Relaxed structures: P63/mcm Sc5Si3(0001) on P63mc AlN(10-10)

2 cells of Sc5Si3(0001) on 7 of AlN(10-10), with [11-20] along [2-423]; the film is strained by +4.1% and −3.6% in the plane and +0.0% along its normal. The learned potential PET-MAD placed the film on the substrate, for up to three pairs of terminations. DFT then relaxed up to 6 Å on each side of the interface, with the rest of the substrate held and the rest of the film rigid, and the same atoms of each slab alone.

The interface (98 Al, 98 N, 40 Sc and 24 Si atoms), relaxed in r2SCAN+rVV10:
260
Lattice="-6.2031 4.9718 0 -9.3047 -9.9436 0 0 0 43.2" pbc="T T F"
N -12.408 -6.856 7.238
N -9.306 -6.856 7.238
N -12.408 -1.884 7.238
N -9.306 -1.884 7.238
N -6.205 -1.884 7.238
N -3.103 -1.884 7.238
N -6.205 3.088 7.238
Al -12.409 -5.106 7.434
Al -9.308 -5.106 7.434
Al -6.206 -5.106 7.434
Al -9.308 -0.134 7.434
Al -6.206 -0.134 7.434
Al -3.104 -0.134 7.434
Al -6.206 4.838 7.434
Al -10.856 -7.439 8.004
Al -7.755 -7.439 8.004
Al -10.856 -2.468 8.004
Al -7.755 -2.468 8.004
Al -4.653 -2.468 8.004
Al -7.755 2.504 8.004
Al -4.653 2.504 8.004
N -13.96 -4.367 8.067
N -10.858 -4.367 8.067
N -7.757 -4.367 8.067
N -4.655 -4.367 8.067
N -7.757 0.605 8.067
N -4.655 0.605 8.067
N -1.553 0.605 8.067
N -10.857 -6.879 9.877
N -7.755 -6.879 9.877
Al -13.958 -4.994 9.913
Al -10.857 -4.994 9.913
Al -7.755 -4.994 9.913
N -10.857 -1.907 9.877
N -7.755 -1.907 9.877
N -4.654 -1.907 9.877
Al -10.857 -0.023 9.913
Al -7.755 -0.023 9.913
Al -4.654 -0.023 9.913
Al -1.552 -0.023 9.913
N -7.755 3.065 9.877
N -4.654 3.065 9.877
N -9.306 -9.357 10.764
Al -12.407 -7.454 10.76
Al -9.306 -7.454 10.76
N -12.408 -4.386 10.764
N -9.306 -4.386 10.764
N -6.205 -4.386 10.764
Al -12.407 -2.482 10.76
Al -9.306 -2.482 10.76
Al -6.204 -2.482 10.76
Al -3.103 -2.482 10.76
N -9.306 0.586 10.764
N -6.205 0.586 10.764
N -3.103 0.586 10.764
Al -6.204 2.489 10.76
N -12.406 -6.878 12.558
N -9.305 -6.878 12.558
Al -12.406 -4.98 12.558
Al -9.305 -4.98 12.558
Al -6.203 -4.98 12.558
N -12.406 -1.906 12.558
N -9.305 -1.906 12.558
N -6.203 -1.906 12.558
N -3.102 -1.906 12.558
Al -9.305 -0.008 12.558
Al -6.203 -0.008 12.558
Al -3.102 -0.008 12.558
N -6.203 3.066 12.558
Al -6.203 4.963 12.558
Al -10.856 -7.466 13.453
Al -7.754 -7.466 13.453
N -13.957 -4.392 13.453
N -10.856 -4.392 13.453
N -7.754 -4.392 13.453
N -4.652 -4.392 13.453
Al -10.856 -2.494 13.453
Al -7.754 -2.494 13.453
Al -4.652 -2.494 13.453
N -7.754 0.58 13.453
N -4.652 0.58 13.453
N -1.551 0.58 13.453
Al -7.754 2.477 13.453
Al -4.652 2.477 13.453
N -10.856 -6.878 15.244
N -7.754 -6.878 15.244
Al -13.957 -4.98 15.244
Al -10.855 -4.98 15.244
Al -7.754 -4.98 15.244
N -10.856 -1.906 15.244
N -7.754 -1.906 15.244
N -4.652 -1.906 15.244
Al -10.856 -0.008 15.244
Al -7.754 -0.008 15.244
Al -4.652 -0.008 15.244
Al -1.551 -0.008 15.244
N -7.754 3.066 15.244
N -4.652 3.066 15.244
N -9.305 -9.364 16.139
Al -9.305 -7.466 16.139
N -12.406 -4.392 16.139
N -9.305 -4.392 16.139
N -6.203 -4.392 16.139
Al -12.406 -2.494 16.139
Al -9.305 -2.494 16.139
Al -6.203 -2.494 16.139
Al -3.102 -2.494 16.139
N -9.305 0.58 16.139
N -6.203 0.58 16.139
N -3.102 0.58 16.139
Al -6.203 2.477 16.139
Al -3.102 2.477 16.139
N -12.406 -6.878 17.93
N -9.305 -6.878 17.93
Al -12.406 -4.98 17.93
Al -9.305 -4.98 17.93
Al -6.203 -4.98 17.93
N -12.406 -1.906 17.93
N -9.305 -1.906 17.93
N -6.203 -1.906 17.93
N -3.102 -1.906 17.93
Al -9.305 -0.008 17.93
Al -6.203 -0.008 17.93
Al -3.102 -0.008 17.93
N -6.203 3.066 17.93
Al -6.203 4.963 17.93
Al -10.856 -7.466 18.826
Al -7.754 -7.466 18.826
N -13.957 -4.392 18.826
N -10.856 -4.392 18.826
N -7.754 -4.392 18.826
N -4.652 -4.392 18.826
Al -10.856 -2.494 18.826
Al -7.754 -2.494 18.826
Al -4.652 -2.494 18.826
N -7.754 0.58 18.826
N -4.652 0.58 18.826
N -1.551 0.58 18.826
Al -7.754 2.477 18.826
Al -4.652 2.477 18.826
N -10.841 -6.893 20.641
N -7.764 -6.88 20.642
Al -13.976 -4.981 20.609
Al -10.838 -4.999 20.577
Al -7.747 -4.984 20.598
Al -4.664 -4.975 20.592
N -10.852 -1.896 20.606
N -7.757 -1.901 20.626
N -4.655 -1.904 20.621
Al -7.748 -0.002 20.622
Al -4.652 -0.011 20.638
Al -1.555 -0.009 20.641
N -7.756 3.065 20.627
N -4.658 3.062 20.624
N -12.385 -4.385 21.404
N -9.309 -9.36 21.543
N -9.3 -4.383 21.466
N -6.213 -4.385 21.484
Al -12.389 -2.498 21.503
Al -9.312 -2.481 21.518
Al -6.203 -2.48 21.535
Al -3.109 -2.479 21.536
N -9.329 0.591 21.462
N -6.198 0.576 21.53
Al -3.109 2.44 21.503
Al -6.213 2.465 21.532
Al -9.297 -7.47 21.587
N -3.102 0.557 21.57
Al -12.326 -4.999 23.12
Al -6.21 -5.021 23.237
Al -9.289 -4.909 23.227
Al -9.402 -0.017 23.209
N -12.407 -6.892 23.283
Al -15.473 -4.993 23.349
N -12.351 -1.927 23.286
N -9.338 -1.924 23.341
N -6.2 -1.894 23.327
N -3.109 -1.893 23.345
N -6.218 3.061 23.333
Al -6.229 -0.003 23.354
Al -3.105 -0.017 23.423
N -9.303 -6.845 23.473
N -13.851 -4.403 24.052
N -7.848 0.591 24.061
N -10.858 -4.472 24.19
N -7.744 -4.395 24.233
N -4.705 -4.395 24.197
Al -4.662 2.504 24.207
Al -10.939 -7.567 24.258
Al -7.629 -7.485 24.303
Al -7.759 -2.465 24.264
Al -4.645 -2.473 24.294
N -1.498 0.508 24.305
N -4.686 0.623 24.292
Al -7.766 2.46 24.26
Al -10.862 -2.55 24.377
Sc -9.416 -5.64 25.724
Sc -12.744 -4.955 25.695
Sc -6.167 -4.385 25.904
Sc -8.71 0.118 25.879
Sc -4.906 0.585 26.393
Sc -1.213 0.181 26.463
Si -11.66 -7.248 26.774
Si -6.635 -1.698 26.796
Si -7.241 2.374 26.95
Sc -3.781 -2.303 27.463
Sc -12.59 -1.936 27.532
Sc -9.239 -2.479 27.585
Si -14.063 -4.103 27.78
Si -10.49 -0.036 27.92
Si -8.454 -5.006 27.996
Sc -11.354 -4.815 28.126
Sc -4.971 3.333 28.504
Sc -7.648 0.181 28.677
Sc -9.612 -7.308 28.775
Sc -6.402 -3.613 28.879
Si -3.884 -3.569 30.13
Si -7.369 -6.011 30.173
Si -9.537 -9.598 30.262
Si -8.028 -2.046 30.345
Sc -1.748 -1.851 30.251
Sc -2.929 1.172 30.331
Si -5.721 1.378 30.332
Sc -13.047 -3.679 30.433
Sc -10.731 -1.328 30.388
Si -11.663 -6.054 30.469
Sc -9.535 -4.275 30.521
Sc -5.202 -1.209 30.475
Sc -9.505 -7.222 31.784
Sc -6.393 -3.915 31.784
Sc -7.955 0.235 31.784
Sc -4.843 3.542 31.784
Si -8.622 -5.042 33.223
Sc -11.412 -4.871 33.184
Si -14.072 -4.054 33.218
Sc -9.113 -2.449 33.197
Sc -3.659 -2.385 33.184
Sc -12.575 -1.84 33.202
Si -6.318 -1.568 33.218
Sc -1.359 0.037 33.197
Sc -4.821 0.646 33.202
Si -7.071 2.415 33.223
Si -12 -7.585 33.253
Si -10.449 -0.127 33.253
Sc -9.463 -7.255 34.783
Sc -6.443 -3.894 34.783
Sc -7.912 0.203 34.783
Sc -4.892 3.563 34.783
Si -11.642 -5.94 35.826
Si -3.888 -3.454 35.826
Sc -10.678 -1.201 35.937
Sc -2.924 1.285 35.937
Si -7.18 -6.177 35.958
Sc -9.441 -4.425 35.966
Sc -13.125 -3.775 36.001
Si -8.171 -2.154 35.998
Sc -5.371 -1.289 36.001
Si -0.417 0.332 35.998
Si -5.63 1.281 35.958
Sc -7.89 3.033 35.966

The strained slab of P63/mcm Sc5Si3(0001) alone (40 Sc and 24 Si atoms), relaxed in r2SCAN+rVV10:
64
Lattice="-6.2031 4.9718 0 -9.3047 -9.9436 0 0 0 23.04" pbc="T T F"
Sc -9.58 -7.362 6.484
Sc -6.551 -4.01 6.481
Sc -8.029 0.096 6.484
Sc -5.001 3.447 6.481
Si -12.094 -7.676 7.716
Si -10.543 -0.219 7.716
Si -8.705 -5.137 7.774
Si -14.178 -4.144 7.813
Si -6.424 -1.658 7.813
Si -7.154 2.32 7.774
Sc -6.522 -6.863 8.118
Sc -9.123 -2.513 8.116
Sc -1.37 -0.027 8.116
Sc -4.972 0.594 8.118
Sc -11.528 -5.006 8.155
Sc -3.774 -2.52 8.155
Sc -9.605 -7.278 9.349
Sc -6.465 -3.992 9.349
Sc -8.054 0.18 9.349
Sc -4.915 3.465 9.349
Si -7.382 -6.181 10.82
Si -11.753 -6.119 10.842
Si -3.999 -3.633 10.842
Si -8.123 -2.202 10.818
Sc -10.789 -1.395 10.849
Si -0.369 0.284 10.818
Sc -3.035 1.091 10.849
Si -5.831 1.276 10.82
Sc -9.641 -4.409 10.874
Sc -13.08 -3.804 10.87
Sc -1.887 -1.923 10.874
Sc -5.326 -1.318 10.87
Sc -9.595 -7.31 12.299
Sc -6.483 -4.003 12.299
Sc -8.045 0.148 12.299
Sc -4.933 3.455 12.299
Sc -6.461 -6.899 13.717
Si -8.712 -5.13 13.738
Sc -11.502 -4.958 13.699
Si -14.162 -4.142 13.733
Sc -9.203 -2.537 13.712
Sc -3.749 -2.472 13.699
Si -6.408 -1.656 13.733
Sc -1.449 -0.051 13.712
Sc -4.911 0.559 13.717
Si -7.161 2.328 13.738
Si -12.09 -7.672 13.768
Si -10.539 -0.215 13.768
Sc -9.553 -7.342 15.298
Sc -6.533 -3.982 15.298
Sc -8.002 0.116 15.298
Sc -4.982 3.476 15.298
Si -11.732 -6.027 16.341
Si -3.978 -3.542 16.341
Si -7.27 -6.264 16.473
Sc -9.531 -4.512 16.481
Sc -13.215 -3.862 16.516
Si -8.261 -2.241 16.513
Sc -5.461 -1.376 16.516
Sc -10.768 -1.289 16.451
Si -0.507 0.245 16.513
Si -5.72 1.194 16.473
Sc -3.014 1.197 16.451
Sc -7.98 2.945 16.481

The interface (98 Al, 98 N, 40 Sc and 24 Si atoms), relaxed in r2SCAN+rVV10:
260
Lattice="-6.2031 4.9718 0 -9.3047 -9.9436 0 0 0 43.2" pbc="T T F"
N -12.408 -6.856 7.063
N -9.306 -6.856 7.063
N -12.408 -1.884 7.063
N -9.306 -1.884 7.063
N -6.205 -1.884 7.063
N -3.103 -1.884 7.063
N -6.205 3.088 7.063
Al -12.409 -5.106 7.259
Al -9.308 -5.106 7.259
Al -6.206 -5.106 7.259
Al -9.308 -0.134 7.259
Al -6.206 -0.134 7.259
Al -3.104 -0.134 7.259
Al -6.206 4.838 7.259
Al -10.856 -7.439 7.829
Al -7.755 -7.439 7.829
Al -10.856 -2.468 7.829
Al -7.755 -2.468 7.829
Al -4.653 -2.468 7.829
Al -7.755 2.504 7.829
Al -4.653 2.504 7.829
N -13.96 -4.367 7.892
N -10.858 -4.367 7.892
N -7.757 -4.367 7.892
N -4.655 -4.367 7.892
N -7.757 0.605 7.892
N -4.655 0.605 7.892
N -1.553 0.605 7.892
N -10.857 -6.879 9.702
N -7.755 -6.879 9.702
Al -13.958 -4.994 9.738
Al -10.857 -4.994 9.738
Al -7.755 -4.994 9.738
N -10.857 -1.907 9.702
N -7.755 -1.907 9.702
N -4.654 -1.907 9.702
Al -10.857 -0.023 9.738
Al -7.755 -0.023 9.738
Al -4.654 -0.023 9.738
Al -1.552 -0.023 9.738
N -7.755 3.065 9.702
N -4.654 3.065 9.702
N -9.306 -9.357 10.588
Al -12.407 -7.454 10.584
Al -9.306 -7.454 10.584
N -12.408 -4.386 10.588
N -9.306 -4.386 10.588
N -6.205 -4.386 10.588
Al -12.407 -2.482 10.584
Al -9.306 -2.482 10.584
Al -6.204 -2.482 10.584
Al -3.103 -2.482 10.584
N -9.306 0.586 10.588
N -6.205 0.586 10.588
N -3.103 0.586 10.588
Al -6.204 2.489 10.584
N -12.406 -6.878 12.383
N -9.305 -6.878 12.383
Al -12.406 -4.98 12.383
Al -9.305 -4.98 12.383
Al -6.203 -4.98 12.383
N -12.406 -1.906 12.383
N -9.305 -1.906 12.383
N -6.203 -1.906 12.383
N -3.102 -1.906 12.383
Al -9.305 -0.008 12.383
Al -6.203 -0.008 12.383
Al -3.102 -0.008 12.383
N -6.203 3.066 12.383
Al -6.203 4.963 12.383
Al -10.856 -7.466 13.278
Al -7.754 -7.466 13.278
N -13.957 -4.392 13.278
N -10.856 -4.392 13.278
N -7.754 -4.392 13.278
N -4.652 -4.392 13.278
Al -10.856 -2.494 13.278
Al -7.754 -2.494 13.278
Al -4.652 -2.494 13.278
N -7.754 0.58 13.278
N -4.652 0.58 13.278
N -1.551 0.58 13.278
Al -7.754 2.477 13.278
Al -4.652 2.477 13.278
N -10.856 -6.878 15.069
N -7.754 -6.878 15.069
Al -13.957 -4.98 15.069
Al -10.855 -4.98 15.069
Al -7.754 -4.98 15.069
N -10.856 -1.906 15.069
N -7.754 -1.906 15.069
N -4.652 -1.906 15.069
Al -10.856 -0.008 15.069
Al -7.754 -0.008 15.069
Al -4.652 -0.008 15.069
Al -1.551 -0.008 15.069
N -7.754 3.066 15.069
N -4.652 3.066 15.069
N -9.305 -9.364 15.964
Al -9.305 -7.466 15.964
N -12.406 -4.392 15.964
N -9.305 -4.392 15.964
N -6.203 -4.392 15.964
Al -12.406 -2.494 15.964
Al -9.305 -2.494 15.964
Al -6.203 -2.494 15.964
Al -3.102 -2.494 15.964
N -9.305 0.58 15.964
N -6.203 0.58 15.964
N -3.102 0.58 15.964
Al -6.203 2.477 15.964
Al -3.102 2.477 15.964
N -12.406 -6.878 17.755
N -9.305 -6.878 17.755
Al -12.406 -4.98 17.755
Al -9.305 -4.98 17.755
Al -6.203 -4.98 17.755
N -12.406 -1.906 17.755
N -9.305 -1.906 17.755
N -6.203 -1.906 17.755
N -3.102 -1.906 17.755
Al -9.305 -0.008 17.755
Al -6.203 -0.008 17.755
Al -3.102 -0.008 17.755
N -6.203 3.066 17.755
Al -6.203 4.963 17.755
Al -10.856 -7.466 18.65
Al -7.754 -7.466 18.65
N -13.957 -4.392 18.65
N -10.856 -4.392 18.65
N -7.754 -4.392 18.65
N -4.652 -4.392 18.65
Al -10.856 -2.494 18.65
Al -7.754 -2.494 18.65
Al -4.652 -2.494 18.65
N -7.754 0.58 18.65
N -4.652 0.58 18.65
N -1.551 0.58 18.65
Al -7.754 2.477 18.65
Al -4.652 2.477 18.65
N -7.758 -6.882 20.448
Al -10.866 -4.978 20.443
Al -7.76 -4.986 20.432
N -10.858 -1.903 20.438
N -7.758 -1.903 20.425
Al -10.853 -0.005 20.433
Al -7.762 -0.006 20.434
Al -4.645 0.001 20.45
N -7.754 3.073 20.441
N -4.644 3.071 20.445
N -10.867 -6.877 20.466
Al -13.962 -4.974 20.46
N -4.64 -1.901 20.453
Al -1.538 0 20.454
Al -9.308 -7.472 21.347
N -9.308 -4.385 21.315
N -6.208 -4.391 21.303
Al -12.402 -2.487 21.335
Al -9.301 -2.493 21.314
Al -6.21 -2.503 21.302
Al -3.088 -2.496 21.348
N -9.311 0.585 21.332
N -6.219 0.581 21.304
N -3.081 0.585 21.338
Al -6.201 2.475 21.314
N -9.3 -9.361 21.39
N -12.41 -4.383 21.355
Al -3.115 2.478 21.373
N -9.307 -6.83 23.131
Al -9.337 -4.941 23.106
Al -6.175 -4.926 23.098
N -9.288 -1.895 23.094
N -6.23 -1.944 23.084
N -12.379 -1.84 23.125
Al -6.199 -0.065 23.092
Al -9.322 -0.009 23.131
Al -3.099 -0.01 23.148
N -6.198 3.094 23.096
Al -9.311 -9.927 23.226
N -12.48 -6.815 23.223
Al -12.41 -4.92 23.171
N -3.034 -1.916 23.19
N -4.67 0.521 23.86
Al -10.876 -7.355 24.047
Al -7.718 -7.338 24.024
N -7.761 -4.376 23.959
N -13.937 -4.263 24.043
N -10.848 -4.296 23.99
N -4.658 -4.339 23.994
Al -10.826 -2.419 24.003
Al -4.665 -2.441 23.987
N -7.756 0.482 23.981
N -1.581 0.677 24.034
Al -4.741 2.309 23.974
Al -7.661 2.352 23.981
Al -7.76 -2.48 24.051
Si -7.79 -5.102 25.672
Si -13.63 -4.22 25.9
Si -1.976 0.788 25.883
Sc -7.652 0.078 26.05
Sc -10.576 -4.428 26.066
Sc -4.942 -4.388 26.08
Si -6.322 2.476 26.264
Si -9.847 -1.791 26.403
Si -5.451 -1.777 26.359
Sc -12.615 -6.697 26.461
Sc -9.388 -7.22 26.6
Sc -2.713 -1.831 26.56
Sc -4.505 0.577 27.125
Sc -12.584 -1.949 27.267
Sc -7.65 -3.016 27.405
Sc -6.259 4.76 27.572
Si -10.217 -3.083 28.691
Si -6.798 -0.677 28.837
Sc -9.59 -0.419 28.935
Si -6.09 -4.67 29
Sc -7.271 1.949 29.012
Si -4.538 2.859 28.954
Si -8.364 -8.043 29.07
Sc -12.28 -4.873 29.081
Sc -4.599 -2.421 29.052
Si -2.463 -0.696 29.081
Sc -11.189 -7.897 29.216
Sc -8.921 -5.451 29.188
Sc -7.746 -2.789 30.395
Sc -12.27 -2.048 30.402
Sc -4.671 0.484 30.381
Sc -6.122 4.622 30.484
Sc -12.745 -6.771 31.85
Sc -4.991 -4.285 31.85
Sc -9.302 -7.374 31.863
Si -7.795 -5.176 31.921
Sc -10.453 -4.361 31.883
Si -13.25 -4.189 31.923
Sc -2.699 -1.875 31.883
Si -5.496 -1.703 31.923
Si -9.867 -1.628 31.901
Sc -7.751 0.083 31.863
Si -2.113 0.858 31.901
Si -6.244 2.282 31.921
Sc -7.717 -2.817 33.363
Sc -12.351 -1.992 33.364
Sc -4.597 0.494 33.364
Sc -6.166 4.641 33.363
Sc -11.175 -7.924 34.585
Sc -12.328 -4.907 34.625
Sc -4.574 -2.422 34.625
Sc -9.625 -0.466 34.585
Sc -8.871 -5.51 34.651
Sc -7.321 1.948 34.651
Si -8.307 -8.128 34.891
Si -6.147 -4.632 34.891
Si -10.187 -3.137 34.917
Si -6.756 -0.67 34.891
Si -2.433 -0.651 34.917
Si -4.597 2.826 34.891
Sc -7.728 -2.834 36.23
Sc -12.376 -2.014 36.231
Sc -4.622 0.472 36.231
Sc -6.177 4.623 36.23

The strained slab of P63/mcm Sc5Si3(0001) alone (40 Sc and 24 Si atoms), relaxed in r2SCAN+rVV10:
64
Lattice="-6.2031 4.9718 0 -9.3047 -9.9436 0 0 0 23.04" pbc="T T F"
Si -7.914 -5.132 6.445
Si -6.364 2.326 6.445
Sc -9.228 -7.396 6.534
Sc -12.875 -6.755 6.492
Sc -5.121 -4.269 6.492
Si -13.177 -4.171 6.494
Si -5.423 -1.686 6.494
Sc -7.677 0.062 6.533
Sc -10.45 -4.207 6.556
Sc -2.696 -1.721 6.556
Si -9.869 -1.504 6.654
Si -2.115 0.981 6.654
Sc -7.675 -2.789 7.695
Sc -12.425 -1.904 7.692
Sc -4.672 0.582 7.691
Sc -6.124 4.669 7.695
Si -10.212 -3.079 9.238
Si -2.458 -0.593 9.238
Si -8.376 -8.043 9.288
Sc -11.175 -7.833 9.299
Sc -8.9 -5.431 9.279
Sc -12.32 -4.826 9.27
Si -6.107 -4.559 9.287
Sc -4.566 -2.34 9.27
Si -6.825 -0.586 9.287
Sc -9.624 -0.375 9.299
Sc -7.35 2.027 9.279
Si -4.557 2.899 9.288
Sc -7.732 -2.76 10.732
Sc -12.37 -1.942 10.73
Sc -4.617 0.544 10.73
Sc -6.182 4.698 10.732
Sc -12.76 -6.701 12.137
Sc -5.006 -4.215 12.137
Sc -9.317 -7.304 12.15
Si -7.81 -5.106 12.208
Sc -10.469 -4.291 12.17
Si -13.265 -4.118 12.21
Sc -2.715 -1.805 12.17
Si -9.882 -1.558 12.188
Si -5.511 -1.632 12.21
Sc -7.766 0.154 12.15
Si -2.128 0.928 12.188
Si -6.259 2.352 12.208
Sc -7.732 -2.747 13.65
Sc -12.367 -1.922 13.65
Sc -4.613 0.564 13.65
Sc -6.181 4.711 13.65
Sc -11.191 -7.854 14.872
Sc -8.887 -5.439 14.938
Sc -12.343 -4.837 14.912
Sc -4.589 -2.351 14.912
Sc -9.64 -0.396 14.872
Sc -7.336 2.018 14.938
Si -8.322 -8.058 15.178
Si -6.163 -4.561 15.178
Si -10.203 -3.066 15.204
Si -6.771 -0.6 15.178
Si -2.449 -0.581 15.204
Si -4.612 2.896 15.178
Sc -7.743 -2.764 16.517
Sc -12.391 -1.944 16.518
Sc -4.637 0.542 16.518
Sc -6.192 4.694 16.517

The interface (98 Al, 98 N, 40 Sc and 24 Si atoms), relaxed in r2SCAN+rVV10:
260
Lattice="-6.2031 4.9718 0 -9.3047 -9.9436 0 0 0 43.2" pbc="T T F"
N -12.408 -6.856 6.717
N -9.306 -6.856 6.717
N -12.408 -1.884 6.717
N -9.306 -1.884 6.717
N -6.205 -1.884 6.717
N -3.103 -1.884 6.717
N -6.205 3.088 6.717
Al -12.409 -5.106 6.913
Al -9.308 -5.106 6.913
Al -6.206 -5.106 6.913
Al -9.308 -0.134 6.913
Al -6.206 -0.134 6.913
Al -3.104 -0.134 6.913
Al -6.206 4.838 6.913
Al -10.856 -7.439 7.483
Al -7.755 -7.439 7.483
N -13.96 -4.367 7.546
N -10.858 -4.367 7.546
N -7.757 -4.367 7.546
N -4.655 -4.367 7.546
Al -10.856 -2.468 7.483
Al -7.755 -2.468 7.483
Al -4.653 -2.468 7.483
N -7.757 0.605 7.546
N -4.655 0.605 7.546
N -1.553 0.605 7.546
Al -7.755 2.504 7.483
Al -4.653 2.504 7.483
N -10.857 -6.879 9.356
N -7.755 -6.879 9.356
Al -13.958 -4.994 9.392
Al -10.857 -4.994 9.392
Al -7.755 -4.994 9.392
N -10.857 -1.907 9.356
N -7.755 -1.907 9.356
N -4.654 -1.907 9.356
Al -10.857 -0.023 9.392
Al -7.755 -0.023 9.392
Al -4.654 -0.023 9.392
Al -1.552 -0.023 9.392
N -7.755 3.065 9.356
N -4.654 3.065 9.356
N -9.306 -9.357 10.242
Al -12.407 -7.454 10.239
Al -9.306 -7.454 10.239
N -12.408 -4.386 10.242
N -9.306 -4.386 10.242
N -6.205 -4.386 10.242
Al -12.407 -2.482 10.239
Al -9.306 -2.482 10.239
Al -6.204 -2.482 10.239
Al -3.103 -2.482 10.239
N -9.306 0.586 10.242
N -6.205 0.586 10.242
N -3.103 0.586 10.242
Al -6.204 2.489 10.239
N -12.406 -6.878 12.037
N -9.305 -6.878 12.037
Al -12.406 -4.98 12.037
Al -9.305 -4.98 12.037
Al -6.203 -4.98 12.037
N -12.406 -1.906 12.037
N -9.305 -1.906 12.037
N -6.203 -1.906 12.037
N -3.102 -1.906 12.037
Al -9.305 -0.008 12.037
Al -6.203 -0.008 12.037
Al -3.102 -0.008 12.037
N -6.203 3.066 12.037
Al -6.203 4.963 12.037
Al -10.856 -7.466 12.932
Al -7.754 -7.466 12.932
N -13.957 -4.392 12.932
N -10.856 -4.392 12.932
N -7.754 -4.392 12.932
N -4.652 -4.392 12.932
Al -10.856 -2.494 12.932
Al -7.754 -2.494 12.932
Al -4.652 -2.494 12.932
N -7.754 0.58 12.932
N -4.652 0.58 12.932
N -1.551 0.58 12.932
Al -7.754 2.477 12.932
Al -4.652 2.477 12.932
N -10.856 -6.878 14.723
N -7.754 -6.878 14.723
Al -13.957 -4.98 14.723
Al -10.855 -4.98 14.723
Al -7.754 -4.98 14.723
N -10.856 -1.906 14.723
N -7.754 -1.906 14.723
N -4.652 -1.906 14.723
Al -10.856 -0.008 14.723
Al -7.754 -0.008 14.723
Al -4.652 -0.008 14.723
Al -1.551 -0.008 14.723
N -7.754 3.066 14.723
N -4.652 3.066 14.723
N -9.305 -9.364 15.618
Al -9.305 -7.466 15.618
N -12.406 -4.392 15.618
N -9.305 -4.392 15.618
N -6.203 -4.392 15.618
Al -12.406 -2.494 15.618
Al -9.305 -2.494 15.618
Al -6.203 -2.494 15.618
Al -3.102 -2.494 15.618
N -9.305 0.58 15.618
N -6.203 0.58 15.618
N -3.102 0.58 15.618
Al -6.203 2.477 15.618
Al -3.102 2.477 15.618
N -12.406 -6.878 17.409
N -9.305 -6.878 17.409
Al -12.406 -4.98 17.409
Al -9.305 -4.98 17.409
Al -6.203 -4.98 17.409
N -12.406 -1.906 17.409
N -9.305 -1.906 17.409
N -6.203 -1.906 17.409
N -3.102 -1.906 17.409
Al -9.305 -0.008 17.409
Al -6.203 -0.008 17.409
Al -3.102 -0.008 17.409
N -6.203 3.066 17.409
Al -6.203 4.963 17.409
Al -10.856 -7.466 18.304
Al -7.754 -7.466 18.304
N -13.957 -4.392 18.304
N -10.856 -4.392 18.304
N -7.754 -4.392 18.304
N -4.652 -4.392 18.304
Al -10.856 -2.494 18.304
Al -7.754 -2.494 18.304
Al -4.652 -2.494 18.304
N -7.754 0.58 18.304
N -4.652 0.58 18.304
N -1.551 0.58 18.304
Al -7.754 2.477 18.304
Al -4.652 2.477 18.304
N -10.866 -6.887 20.124
N -7.757 -6.871 20.093
Al -13.971 -4.998 20.053
Al -10.834 -4.989 20.083
Al -7.781 -4.972 20.08
N -10.849 -1.906 20.099
N -7.767 -1.911 20.097
N -4.637 -1.901 20.107
Al -10.827 -0.005 20.079
Al -7.759 -0.016 20.114
Al -4.648 -0.007 20.135
Al -1.567 -0.001 20.11
N -7.763 3.071 20.098
N -4.637 3.053 20.107
N -9.287 -9.358 20.946
N -12.419 -4.384 20.891
N -6.203 -4.377 20.871
Al -6.21 2.442 20.95
Al -9.291 -7.459 21.01
N -9.32 -4.41 21.014
Al -12.405 -2.492 20.971
Al -9.308 -2.51 21.023
Al -6.207 -2.476 20.992
Al -3.1 -2.497 21.034
N -9.297 0.576 21.017
N -6.212 0.567 21.025
Al -3.101 2.467 21.049
N -3.097 0.584 21.071
Al -6.222 -5.036 22.573
Al -12.426 -4.893 22.622
N -6.188 3.041 22.708
Al -6.15 4.922 22.69
N -9.285 -6.896 22.807
N -12.404 -1.963 22.796
N -9.319 -1.929 22.821
N -6.222 -1.852 22.769
Al -9.357 -0.021 22.845
N -12.42 -6.846 22.942
Al -9.304 -4.991 22.866
N -3.081 -1.881 22.856
Al -6.264 0.011 22.876
Al -3.057 0 22.92
N -4.761 -4.342 23.524
N -7.67 -4.426 23.553
Al -10.775 -7.571 23.738
N -13.947 -4.48 23.716
N -10.935 -4.428 23.677
Al -7.745 -2.534 23.72
Al -4.685 -2.468 23.685
N -1.398 0.516 23.677
Al -4.754 2.411 23.7
Al -7.692 2.516 23.686
Al -7.753 -7.466 23.816
Al -10.843 -2.533 23.782
N -7.845 0.633 23.782
N -4.665 0.564 23.779
Sc -12.278 -5.48 25.017
Sc -6.167 -4.528 25.118
Sc -9.303 -9.473 25.484
Sc -4.832 0.385 25.919
Sc -8.523 0.803 25.856
Si -10.25 -1.373 26.139
Si -6.436 2.708 26.066
Si -4.553 -2.311 26.329
Si -2.368 1.556 26.543
Sc -7.313 -2.051 26.698
Sc -9.864 -6.438 26.753
Sc -12.881 -2.227 26.885
Si -7.813 -4.68 27.206
Si -12.168 -4.713 27.341
Sc -2.247 -1.115 27.646
Sc -4.226 3.093 27.765
Sc -5.143 -4.504 27.909
Sc -10.055 -3.387 27.934
Si -3.881 0.726 29.186
Sc -6.603 1.465 29.233
Sc -10.453 -8.333 29.326
Si -11.014 -5.705 29.325
Si -7.523 -3.253 29.252
Sc -5.391 -1.516 29.294
Si -3.146 -3.255 29.357
Si -11.717 -1.786 29.504
Sc -8.866 -0.901 29.499
Si -6.103 4.201 29.504
Sc -8.186 -5.959 29.597
Sc -13.315 -3.961 29.607
Sc -5.417 -4.393 30.847
Sc -10.067 -3.567 30.845
Sc -2.313 -1.081 30.845
Sc -3.866 3.064 30.847
Sc -10.026 -6.474 32.242
Sc -12.778 -2.116 32.246
Sc -5.024 0.37 32.246
Sc -8.476 0.983 32.242
Si -7.893 -4.779 32.267
Si -12.304 -4.714 32.309
Sc -15.078 -4.529 32.275
Si -4.55 -2.228 32.309
Sc -7.324 -2.043 32.275
Si -9.988 -1.198 32.276
Si -2.234 1.288 32.276
Si -6.342 2.678 32.267
Sc -10.063 -3.558 33.666
Sc -2.31 -1.072 33.666
Sc -5.406 -4.429 33.873
Sc -3.855 3.028 33.873
Sc -8.11 -5.918 34.933
Sc -6.559 1.54 34.933
Sc -10.486 -8.332 34.989
Sc -13.166 -4.046 35.001
Sc -5.412 -1.56 35.001
Sc -8.935 -0.874 34.989
Si -10.862 -5.719 35.141
Si -3.108 -3.233 35.141
Si -7.668 -3.19 35.173
Si -11.665 -1.864 35.233
Si -3.911 0.622 35.233
Si -6.117 4.268 35.173
Sc -10.025 -3.594 36.512
Sc -2.272 -1.108 36.512
